Relaxed structures: CaCuF3

In CaCuF3, every Ca atom was replaced by Mg, Sr or Cd. Each began in the structure of CaCuF3, and the atoms and the lattice relaxed within its symmetry.

CdCuF3 (P2/m), held on the lattice of CaCuF3, relaxed in PBE (GPAW):
{"group": "P2/m", "cell": {"a": 4.367, "b": 3.663, "c": 5.901, "beta": 106.27}, "sites": [["Cd", "1a", 0, 0, 0], ["Cu", "1h", 0.5, 0.5, 0.5], ["F", "1d", 0.5, 0, 0], ["F", "2n", 0.1178, 0.5, 0.2585]]}
